Relaxed structures from a DFT study of MoOI3 adsorbed on Si-terminated tetragonal MoSi2(112)

They can include metastable forms and reference structures, such as a clean host or a free molecule. Learned potentials proposed many of the starting structures, and made any amorphous part.

A slab (I3Mo25OSi60), relaxed in rev-vdW-DF2 with the first 48 atoms held:
89
Lattice="12.8556 0 0 -3.222 9.6417 0 0 0 25" pbc="T T F"
Si 3.178 3.18 6
Si 9.606 3.18 6
Si -0.039 6.394 6
Si 6.389 6.394 6
Si 3.172 9.608 6
Si 9.6 9.608 6
Si 5.609 2.397 6.673
Si 12.036 2.397 6.673
Si 2.392 5.611 6.673
Si 8.82 5.611 6.673
Si -0.825 8.825 6.673
Si 5.603 8.825 6.673
Mo 1.581 1.583 7.321
Mo 8.009 1.583 7.321
Mo 4.793 4.797 7.321
Mo 11.22 4.797 7.321
Mo 1.576 8.011 7.321
Mo 8.004 8.011 7.321
Si 3.982 0.769 7.968
Si 10.41 0.769 7.968
Si 0.765 3.983 7.968
Si 7.193 3.983 7.968
Si 3.977 7.197 7.968
Si 10.404 7.197 7.968
Si 3.196 3.199 8.641
Si 9.624 3.199 8.641
Si -0.02 6.413 8.641
Si 6.407 6.413 8.641
Si 3.191 9.627 8.641
Si 9.619 9.627 8.641
Mo 5.597 2.385 9.289
Mo 12.024 2.385 9.289
Mo 2.38 5.599 9.289
Mo 8.808 5.599 9.289
Mo -0.836 8.813 9.289
Mo 5.591 8.813 9.289
Si 1.57 1.571 9.937
Si 7.997 1.571 9.937
Si 4.781 4.785 9.937
Si 11.209 4.785 9.937
Si 1.564 7.999 9.937
Si 7.992 7.999 9.937
Si 4 0.787 10.609
Si 10.428 0.787 10.609
Si 0.784 4.001 10.609
Si 7.212 4.001 10.609
Si 3.995 7.215 10.609
Si 10.423 7.215 10.609
Mo 3.191 3.199 11.275
Mo 9.626 3.184 11.259
Mo -0.026 6.41 11.293
Mo 6.392 6.402 11.258
Mo 3.179 9.632 11.272
Mo 9.611 9.619 11.261
Si 12.052 2.398 11.84
Si 5.614 8.821 11.84
Si 5.622 2.392 11.86
Si 2.379 5.607 11.879
Si 8.83 5.592 11.851
Si -0.841 8.838 11.851
Si 4.815 4.822 12.585
Si 8.013 1.589 12.702
Si 11.209 4.797 12.73
Si 1.581 8.026 12.673
Si 8.007 8.023 12.723
Si 1.545 1.574 12.758
Mo 4.019 0.782 13.174
Mo 10.446 0.805 13.171
Mo 0.775 4.014 13.153
Mo 7.225 4.008 13.15
Mo -2.413 7.225 13.195
Mo 3.99 7.227 13.158
Si 3.409 3.086 13.777
Si 12.815 0.002 13.872
Si 9.539 3.222 13.876
Si -0.023 6.391 13.895
Si 6.31 6.407 13.894
Si 3.158 9.614 13.867
Si 11.896 2.636 14.305
Si -0.768 8.853 14.332
Si 5.546 8.988 14.303
Si 8.636 5.89 14.373
Si 5.701 2.468 14.48
Si 2.348 5.967 14.535
O 2.556 4.185 14.812
Mo 4.827 4.811 15.148
I 7.123 5.552 16.793
I 5.005 2.51 17.011
I 3.087 6.264 17.07

A slab (I3Mo25OSi60), relaxed in rev-vdW-DF2 with the first 48 atoms held:
89
Lattice="12.8556 0 0 -3.222 9.6417 0 0 0 25" pbc="T T F"
Si 3.178 3.18 6
Si 9.606 3.18 6
Si -0.039 6.394 6
Si 6.389 6.394 6
Si 3.172 9.608 6
Si 9.6 9.608 6
Si 5.609 2.397 6.673
Si 12.036 2.397 6.673
Si 2.392 5.611 6.673
Si 8.82 5.611 6.673
Si -0.825 8.825 6.673
Si 5.603 8.825 6.673
Mo 1.581 1.583 7.321
Mo 8.009 1.583 7.321
Mo 4.793 4.797 7.321
Mo 11.22 4.797 7.321
Mo 1.576 8.011 7.321
Mo 8.004 8.011 7.321
Si 3.982 0.769 7.968
Si 10.41 0.769 7.968
Si 0.765 3.983 7.968
Si 7.193 3.983 7.968
Si 3.977 7.197 7.968
Si 10.404 7.197 7.968
Si 3.196 3.199 8.641
Si 9.624 3.199 8.641
Si -0.02 6.413 8.641
Si 6.407 6.413 8.641
Si 3.191 9.627 8.641
Si 9.619 9.627 8.641
Mo 5.597 2.385 9.289
Mo 12.024 2.385 9.289
Mo 2.38 5.599 9.289
Mo 8.808 5.599 9.289
Mo -0.836 8.813 9.289
Mo 5.591 8.813 9.289
Si 1.57 1.571 9.937
Si 7.997 1.571 9.937
Si 4.781 4.785 9.937
Si 11.209 4.785 9.937
Si 1.564 7.999 9.937
Si 7.992 7.999 9.937
Si 4 0.787 10.609
Si 10.428 0.787 10.609
Si 0.784 4.001 10.609
Si 7.212 4.001 10.609
Si 3.995 7.215 10.609
Si 10.423 7.215 10.609
Mo 9.618 3.192 11.246
Mo 3.202 3.183 11.252
Mo -0.031 6.397 11.264
Mo 6.411 6.406 11.271
Mo 3.181 9.622 11.26
Mo 9.611 9.64 11.286
Si 5.601 2.399 11.843
Si 2.396 5.61 11.849
Si 5.612 8.828 11.844
Si 12.025 2.412 11.867
Si 8.822 5.611 11.869
Si -0.837 8.822 11.863
Si 11.233 4.779 12.609
Si 1.593 1.576 12.735
Si 8.001 1.564 12.694
Si 1.6 8 12.712
Si 8.017 8.01 12.743
Si 4.784 4.79 12.764
Mo 0.807 4.004 13.139
Mo 4.009 7.228 13.142
Mo 4.022 0.801 13.183
Mo 10.437 0.818 13.168
Mo 7.23 4.01 13.159
Mo 10.439 7.205 13.15
Si 3.18 3.162 13.848
Si 9.595 3.169 13.842
Si 0.012 6.316 13.893
Si 6.405 6.393 13.86
Si 3.188 9.569 13.869
Si 9.65 9.551 13.894
Si 5.764 2.353 14.305
Si 5.683 8.852 14.31
Si -0.593 2.289 14.429
Si 2.588 5.541 14.439
Si -0.557 8.651 14.376
Si 8.896 5.539 14.474
Mo -1.59 4.841 15.176
O 11.811 3.041 15.84
I -1.192 7.154 16.764
I 8.847 4.783 17.03
I 2.703 5.522 16.951

A slab (I3Mo25OSi60), relaxed in rev-vdW-DF2 with the first 48 atoms held:
89
Lattice="12.8556 0 0 -3.222 9.6417 0 0 0 25" pbc="T T F"
Si 3.178 3.18 6
Si 9.606 3.18 6
Si -0.039 6.394 6
Si 6.389 6.394 6
Si 3.172 9.608 6
Si 9.6 9.608 6
Si 5.609 2.397 6.673
Si 12.036 2.397 6.673
Si 2.392 5.611 6.673
Si 8.82 5.611 6.673
Si -0.825 8.825 6.673
Si 5.603 8.825 6.673
Mo 1.581 1.583 7.321
Mo 8.009 1.583 7.321
Mo 4.793 4.797 7.321
Mo 11.22 4.797 7.321
Mo 1.576 8.011 7.321
Mo 8.004 8.011 7.321
Si 3.982 0.769 7.968
Si 10.41 0.769 7.968
Si 0.765 3.983 7.968
Si 7.193 3.983 7.968
Si 3.977 7.197 7.968
Si 10.404 7.197 7.968
Si 3.196 3.199 8.641
Si 9.624 3.199 8.641
Si -0.02 6.413 8.641
Si 6.407 6.413 8.641
Si 3.191 9.627 8.641
Si 9.619 9.627 8.641
Mo 5.597 2.385 9.289
Mo 12.024 2.385 9.289
Mo 2.38 5.599 9.289
Mo 8.808 5.599 9.289
Mo -0.836 8.813 9.289
Mo 5.591 8.813 9.289
Si 1.57 1.571 9.937
Si 7.997 1.571 9.937
Si 4.781 4.785 9.937
Si 11.209 4.785 9.937
Si 1.564 7.999 9.937
Si 7.992 7.999 9.937
Si 4 0.787 10.609
Si 10.428 0.787 10.609
Si 0.784 4.001 10.609
Si 7.212 4.001 10.609
Si 3.995 7.215 10.609
Si 10.423 7.215 10.609
Mo 3.192 3.192 11.262
Mo 9.616 3.21 11.288
Mo -0.021 6.397 11.255
Mo 6.408 6.409 11.275
Mo 3.186 9.621 11.278
Mo 9.606 9.61 11.256
Si 5.611 2.41 11.839
Si 12.028 2.395 11.849
Si -0.826 8.829 11.837
Si 2.394 5.607 11.851
Si 8.82 5.6 11.883
Si 5.595 8.841 11.86
Si 8.026 8.044 12.585
Si 1.581 1.575 12.737
Si 8.014 1.602 12.7
Si -1.601 4.792 12.695
Si 4.785 4.767 12.74
Si 1.554 7.998 12.738
Mo 4.01 0.81 13.172
Mo 10.427 0.81 13.15
Mo 0.805 4.01 13.184
Mo 7.229 3.988 13.157
Mo 3.988 7.231 13.173
Mo 10.439 7.216 13.161
Si 6.301 6.631 13.774
Si 3.206 3.168 13.867
Si 9.636 3.178 13.908
Si -0.034 6.372 13.858
Si 3.193 9.586 13.865
Si 9.603 9.552 13.895
Si 5.789 2.313 14.313
Si 2.492 5.6 14.337
Si -0.703 8.804 14.303
Si -0.613 2.261 14.378
Si 9.179 5.54 14.515
Si 5.678 8.917 14.485
O 7.399 5.78 14.812
Mo 8.023 8.053 15.144
I 11.96 0.732 16.787
I 5.721 8.214 17.015
I 9.486 6.327 17.052
